Relaxed point defects in Mg14CdZnO16 (P4/mmm)

Each is one defect in a periodic cell, named by the atoms that it adds and removes. Nearby atoms may have rearranged, and its site needn't be the most stable one. Unless it was free, the lattice is the bulk crystal's, which may come from another functional.

Zn in place of one O atom (Cd3Mg42O47Zn4, charge -2, atomic moments summing to 1.1 μB), relaxed in r2SCAN:
96
Lattice="0 8.5032 4.259 -8.5032 0 4.259 8.5032 0 8.518" pbc="T T T"
O 0.007 2.237 2.133
Mg -4.247 1.931 4.292
O -6.47 2.028 4.258
O -2.013 2.011 4.276
Mg 0.041 2.136 4.256
O 2.131 2.115 4.269
Zn -4.25 4.25 4.26
Mg -1.932 4.246 4.294
O 0.047 4.248 4.296
Mg 2.119 4.251 4.252
Mg 0.028 6.354 4.256
O -2.029 6.47 4.258
O 2.25 0.04 6.38
Mg 4.253 0.041 6.356
O 6.252 0.044 6.378
Mg 2.148 2.144 6.387
O 4.251 2.137 6.377
Mg -6.326 2.17 6.362
Mg -2.172 2.172 6.372
O 0.045 2.245 6.395
Mg -8.502 4.249 6.387
Mg 0.046 4.248 6.419
O 2.141 4.247 6.397
Zn -4.257 4.252 6.44
O 0.048 6.247 6.396
Mg -6.328 6.328 6.353
Mg -2.172 6.324 6.361
Mg 2.149 6.352 6.397
Mg -4.25 8.501 6.387
O -2.238 8.496 6.392
Cd 0 8.502 6.387
O -4.251 1.939 6.476
O -1.939 4.25 6.476
O -6.536 4.253 6.477
O -4.255 6.537 6.476
Mg -2.176 0.009 8.518
O -0.045 0.045 8.514
Mg 2.141 0.039 8.518
O 4.253 0.043 8.478
Mg 6.36 0.025 8.518
Mg -4.254 2.108 8.498
O -2.132 2.131 8.519
O 2.121 2.128 8.505
Mg 4.256 2.116 8.523
O 6.381 2.122 8.499
Mg -0.009 2.176 8.518
O -4.252 4.25 8.5
O 0.002 4.249 8.517
Mg 2.114 4.245 8.536
O 4.256 4.248 8.531
Mg -2.11 4.252 8.497
Mg 0.012 6.322 8.515
O -6.378 6.376 8.534
Mg -4.253 6.382 8.51
O -2.118 6.37 8.527
O 2.136 6.366 8.514
Mg 4.257 6.39 8.535
O -8.501 8.501 8.517
Mg -6.356 8.474 8.515
Mg -2.138 8.46 8.515
O 0.048 8.453 8.519
Mg 2.18 8.488 8.515
O -4.249 8.456 8.555
O 2.241 0.003 10.642
O 4.259 1.963 10.557
Mg -2.146 2.145 10.636
O -0.044 2.25 10.637
Zn -4.25 4.249 10.645
O 1.942 4.248 10.557
Zn 4.262 4.246 10.59
O 6.54 4.245 10.556
O -2.138 4.251 10.636
Mg -0.043 4.25 10.614
O -0.041 6.253 10.639
Mg -2.145 6.354 10.646
O 4.255 6.561 10.557
Cd 0.002 8.5 10.646
Mg 2.175 2.174 10.672
Mg 6.332 2.171 10.681
Mg 2.177 6.326 10.662
Mg 6.328 6.328 10.672
O -4.248 6.361 10.656
O -6.248 8.455 10.656
Mg -4.249 8.457 10.678
O -2.247 8.458 10.653
O -0.043 4.25 12.737
Mg 1.935 4.252 12.741
Mg 4.25 6.568 12.743
Mg -0.024 2.144 12.777
Mg -2.116 4.247 12.781
O -2.128 6.382 12.764
Mg -0.038 6.361 12.777
O 2.016 6.488 12.758
O -4.25 8.5 12.776
O -0.003 6.261 14.901
Cd 0.004 8.499 14.905

Zn in place of one O atom (Cd3Mg42O47Zn4, charge +3, atomic moments summing to 0.6 μB), loosely relaxed in r2SCAN:
96
Lattice="0 8.5032 4.259 -8.5032 0 4.259 8.5032 0 8.518" pbc="T T T"
Mg -2.139 2.129 2.148
O 0.009 2.267 2.118
Mg -0.047 4.253 2.202
O -8.478 0.035 4.265
Mg 2.158 0.009 4.268
O 4.246 0.01 4.258
O -2.122 2.111 4.277
Mg 0.028 2.147 4.274
O 2.127 2.122 4.258
O -6.249 2.251 4.26
Mg -1.98 4.24 4.296
O 0.024 4.244 4.268
Mg 2.126 4.241 4.283
Mg 0.019 6.336 4.283
Mg -4.072 1.733 4.476
O -2.163 4.236 6.346
O -4.259 6.326 6.335
O -6.234 0.016 6.367
Cd -0.001 0.001 6.392
O 2.255 0.004 6.403
O 6.242 0.021 6.409
Mg 4.245 0.05 6.379
Mg -6.351 2.148 6.421
O -4.233 2.123 6.4
Mg -2.102 2.136 6.43
Mg 2.144 2.15 6.386
O 4.248 2.126 6.385
O 0.001 2.256 6.394
Mg 0.027 4.245 6.4
O 2.122 4.247 6.389
O -6.382 4.267 6.403
O -0.005 6.236 6.382
Mg -2.139 6.339 6.385
Mg 2.138 6.339 6.385
Mg -6.362 6.387 6.436
Mg -4.251 8.469 6.4
O -2.264 8.497 6.395
Cd 0.007 8.496 6.395
Zn -4.257 4.236 6.478
O 4.246 4.248 8.439
Mg 4.23 6.465 8.426
Mg -2.178 0.024 8.52
O -0.013 0.006 8.528
Mg 2.151 0.015 8.507
O 4.241 0.049 8.546
Mg 6.33 0.034 8.538
Mg -4.253 2.125 8.53
O -2.12 2.127 8.52
O 2.125 2.131 8.536
Mg 4.242 2.129 8.49
O 6.349 2.146 8.54
Mg -0.011 2.174 8.508
O -4.252 4.24 8.514
Mg -2.12 4.242 8.519
O 0.019 4.246 8.526
Mg 2.123 4.25 8.481
Mg -4.245 6.327 8.533
O -2.112 6.339 8.504
Mg 0.014 6.319 8.515
O -6.381 6.36 8.524
O 2.142 6.368 8.532
Mg -6.336 8.434 8.535
O -4.236 8.368 8.522
Mg -2.095 8.4 8.513
O 0.011 8.487 8.521
Zn 4.58 4.625 10.238
Mg 2.047 2.046 10.575
Mg -2.158 2.147 10.634
Zn -4.259 4.243 10.604
O -2.118 4.248 10.623
Mg -0.031 4.253 10.622
Mg -2.148 6.346 10.626
O -4.254 6.368 10.643
O -2.264 8.492 10.637
Cd -0.012 0.004 10.656
O 2.259 0 10.675
O 4.247 2.123 10.733
O 0.007 2.265 10.678
O 2.153 4.255 10.729
O 6.398 4.258 10.713
O 0.003 6.238 10.667
Mg 2.126 6.391 10.657
O 4.251 6.451 10.689
Mg 6.423 6.456 10.682
Mg -4.252 8.427 10.704
Zn 3.57 3.541 11.883
Mg -2.1 4.244 12.663
Mg -0.065 2.166 12.791
O -0.111 4.269 12.799
O -2.168 6.376 12.801
Mg -0.084 6.405 12.774
O 2.121 6.384 12.805
O 6.344 6.353 12.776
Mg 4.244 6.542 12.791
Mg 1.758 4.427 12.985
O 0 6.247 14.914

Zn in place of one O atom (Cd3Mg42O47Zn4, charge -1, atomic moments summing to 0.6 μB), loosely relaxed in r2SCAN:
96
Lattice="0 8.5032 4.259 -8.5032 0 4.259 8.5032 0 8.518" pbc="T T T"
O -2.24 0.01 2.146
O -0.012 2.239 2.146
Mg 2.118 4.244 4.248
O 0.001 0 4.264
Mg -4.321 1.916 4.294
O -6.483 2.015 4.258
O -2.137 2.136 4.274
O 2.128 2.113 4.267
Mg 0.023 2.16 4.259
Mg -1.917 4.32 4.296
O 0.049 4.26 4.288
Mg 0.049 6.364 4.254
O -2.016 6.484 4.258
O 2.251 0.023 6.391
Mg 4.255 0.044 6.353
O 6.256 0.039 6.376
Mg 2.148 2.145 6.387
O 4.251 2.136 6.376
Mg -6.341 2.155 6.38
Mg -2.175 2.174 6.381
O 0.027 2.246 6.384
Mg -8.502 4.249 6.387
O -6.519 4.243 6.439
O 2.141 4.247 6.398
Mg 0.05 4.251 6.422
Mg -6.319 6.319 6.358
Mg -2.155 6.338 6.38
O 0.045 6.253 6.397
Mg 2.153 6.35 6.4
O -4.243 6.519 6.438
Mg -4.25 8.501 6.387
Cd 0.001 8.502 6.391
O -4.259 1.949 6.457
Zn -4.237 4.236 6.456
O -1.947 4.257 6.458
Mg -2.17 0.004 8.514
Mg 2.162 0.02 8.514
O 4.264 0.045 8.486
Mg 6.369 0.046 8.52
Mg -4.253 2.104 8.5
O -2.124 2.123 8.513
O 2.119 2.125 8.507
Mg 4.25 2.115 8.525
O 6.371 2.132 8.508
Mg -0.004 2.17 8.514
O -4.252 4.25 8.492
O 0.002 4.25 8.517
Mg 2.109 4.246 8.533
O 4.255 4.248 8.541
Mg -2.106 4.251 8.5
Mg 0.008 6.329 8.519
O -6.367 6.366 8.525
Mg -4.246 6.383 8.508
O -2.115 6.373 8.526
O 2.127 6.375 8.521
Mg 4.256 6.393 8.533
O -8.501 8.501 8.516
Mg -6.365 8.453 8.513
O -4.26 8.453 8.547
Mg -2.159 8.478 8.519
Mg 2.174 8.494 8.519
O 4.246 1.98 10.594
Mg -2.149 2.148 10.634
O -0.041 2.246 10.635
Zn -4.25 4.249 10.646
Mg -0.047 4.247 10.611
O 1.95 4.241 10.575
O -2.139 4.251 10.635
Zn 4.239 4.259 10.578
O 6.521 4.254 10.594
O -0.023 6.252 10.649
Mg -2.144 6.354 10.646
O 4.262 6.55 10.576
O -2.247 8.476 10.642
Cd 0.002 8.501 10.646
Mg 2.158 2.161 10.654
Mg 6.323 2.179 10.676
Mg 2.179 6.323 10.653
Mg 6.344 6.342 10.654
O -4.247 6.362 10.657
O -6.252 8.46 10.657
Mg -4.251 8.454 10.681
O -0.046 4.238 12.745
Mg 1.92 4.177 12.737
Mg 4.325 6.582 12.74
Mg -0.045 2.134 12.779
Zn 4.253 4.25 12.774
Mg -2.115 4.253 12.784
Mg -0.02 6.339 12.774
O -2.125 6.384 12.766
O 2.141 6.363 12.76
O -4.25 8.5 12.776
O 0.003 8.499 12.77
O 0.015 6.259 14.887
Cd 0.003 8.499 14.901
O 2.244 8.489 14.887

One Cd vacancy (Cd5Mg84O96Zn6, charge -2), relaxed in r2SCAN:
191
Lattice="8.5032 8.5032 0 -8.5032 8.5032 0 0 0 12.777" pbc="T T T"
Mg -2.122 4.233 0.015
Mg 2.122 4.233 0.015
Mg 0 6.321 0.002
Mg -4.27 6.381 0.015
O -2.123 6.38 -0.001
O 2.124 6.38 -0.001
Mg 4.27 6.381 0.015
Mg -2.182 8.503 0.002
O 0 8.503 0
Mg 2.182 8.503 0.002
Mg -4.27 10.625 0.015
O -2.123 10.627 -0.001
O 2.123 10.627 -0.001
Mg 4.27 10.625 0.015
Mg 0 10.685 0.002
Mg -2.122 12.773 0.015
Mg 2.122 12.773 0.015
O 0 0 0.061
Mg 0 2.082 0.099
Mg -6.421 8.503 0.099
Mg 6.421 8.503 0.099
Mg 0 14.925 0.099
Mg -2.059 2.059 2.13
Mg 2.059 2.059 2.13
O 0 2.278 2.129
Mg 0 4.24 2.129
Zn -4.252 4.252 2.132
O -2.122 4.255 2.13
O 2.122 4.255 2.13
Zn 4.252 4.252 2.132
O 0 6.246 2.13
Mg -2.156 6.347 2.13
Mg 2.156 6.347 2.13
Mg -6.444 6.444 2.129
O -4.248 6.381 2.129
O 4.248 6.381 2.129
Mg 6.444 6.444 2.129
O -6.225 8.503 2.129
Mg -4.264 8.503 2.129
O -2.257 8.503 2.13
Cd 0 8.503 2.13
O 2.257 8.503 2.13
Mg 4.264 8.503 2.129
O 6.225 8.503 2.129
O -4.248 10.625 2.13
O 4.248 10.625 2.13
Mg -2.156 10.659 2.13
Mg 2.156 10.659 2.13
O 0 10.76 2.13
O -2.122 12.751 2.13
Mg 0 12.767 2.129
O 2.122 12.751 2.13
O 0 14.728 2.129
O 0 0 4.194
Mg 0 2.082 4.159
Mg -2.121 4.233 4.245
Mg 2.121 4.233 4.245
Mg -4.27 6.382 4.245
Mg 4.27 6.382 4.245
Mg -6.421 8.503 4.159
Mg 6.421 8.503 4.159
Mg -4.27 10.624 4.245
Mg 4.27 10.625 4.245
Mg -2.121 12.773 4.245
Mg 2.121 12.773 4.245
Mg 0 14.925 4.159
O -2.127 2.127 4.261
O 2.127 2.126 4.261
O -4.252 4.252 4.267
O 0 4.252 4.261
O 4.252 4.252 4.267
Mg 0 6.321 4.257
O -6.377 6.376 4.26
O -2.123 6.38 4.261
O 2.124 6.38 4.261
O 6.377 6.377 4.261
O -4.251 8.503 4.261
Mg -2.182 8.503 4.257
O 0 8.503 4.26
Mg 2.182 8.503 4.257
O 4.251 8.503 4.261
O -2.123 10.627 4.261
O 2.123 10.627 4.261
Mg 0 10.686 4.257
O 0 12.754 4.261
Cd 0 0 6.338
Mg -2.134 2.134 6.373
Mg 2.134 2.134 6.373
O 0 2.257 6.397
Mg 0 4.238 6.37
Zn -4.252 4.251 6.375
O -2.117 4.251 6.389
O 2.118 4.251 6.389
Zn 4.252 4.251 6.375
O 0 6.243 6.391
Mg -2.154 6.349 6.384
Mg 2.154 6.349 6.384
Mg -6.369 6.369 6.372
O -4.252 6.386 6.389
O 4.252 6.386 6.389
Mg 6.369 6.369 6.372
O -6.246 8.503 6.397
Mg -4.265 8.503 6.37
O -2.26 8.503 6.391
Cd 0 8.503 6.388
O 2.26 8.503 6.391
Mg 4.265 8.503 6.37
O 6.246 8.503 6.397
O -4.252 10.62 6.389
O 4.252 10.62 6.389
Mg -2.154 10.657 6.384
Mg 2.154 10.657 6.384
O 0 10.764 6.391
O -2.117 12.755 6.389
Mg 0 12.768 6.37
O 2.117 12.755 6.389
O 0 14.749 6.397
O 0 0 8.516
O -2.128 2.127 8.518
O 2.128 2.128 8.518
Mg 0 2.161 8.517
Mg -2.128 4.244 8.518
Mg 2.128 4.244 8.518
O -4.252 4.251 8.517
O 0 4.251 8.518
O 4.252 4.252 8.517
Mg 0 6.321 8.518
O -6.376 6.376 8.518
Mg -4.259 6.375 8.518
O -2.125 6.378 8.518
O 2.125 6.378 8.518
Mg 4.259 6.375 8.518
O 6.376 6.376 8.518
Mg -6.342 8.503 8.517
O -4.252 8.503 8.518
Mg -2.182 8.503 8.518
O 0 8.503 8.517
Mg 2.182 8.503 8.518
O 4.252 8.503 8.518
Mg 6.343 8.503 8.517
Mg -4.259 10.631 8.518
O -2.125 10.628 8.518
O 2.125 10.628 8.518
Mg 4.259 10.631 8.518
Mg 0 10.685 8.518
Mg -2.128 12.762 8.518
O 0 12.755 8.518
Mg 2.128 12.762 8.518
Mg 0 14.846 8.517
O 0 2.258 10.638
O -2.118 4.251 10.647
O 2.118 4.251 10.647
O 0 6.244 10.645
O -4.252 6.385 10.647
O 4.252 6.385 10.647
O -6.246 8.503 10.638
O -2.26 8.503 10.645
Cd 0 8.503 10.647
O 2.26 8.503 10.645
O 6.246 8.503 10.638
O -4.252 10.621 10.648
O 4.252 10.621 10.648
O 0 10.763 10.645
O -2.118 12.755 10.647
O 2.118 12.755 10.648
O 0 14.749 10.638
Cd 0 0 10.695
Mg -2.134 2.134 10.664
Mg 2.134 2.134 10.664
Mg 0 4.239 10.667
Zn -4.252 4.251 10.66
Zn 4.252 4.252 10.66
Mg -2.154 6.349 10.653
Mg 2.154 6.349 10.653
Mg -6.369 6.369 10.663
Mg 6.37 6.37 10.663
Mg -4.265 8.503 10.666
Mg 4.265 8.503 10.666
Mg -2.154 10.657 10.653
Mg 2.154 10.657 10.653
Mg 0 12.768 10.666
O -2.127 2.127 12.775
O 2.127 2.127 12.775
O -4.252 4.251 12.772
O 0 4.253 12.775
O 4.252 4.252 12.772
O -6.376 6.376 12.775
O 6.377 6.377 12.775
O -4.251 8.503 12.775
O 4.251 8.503 12.775
O 0 12.754 12.775
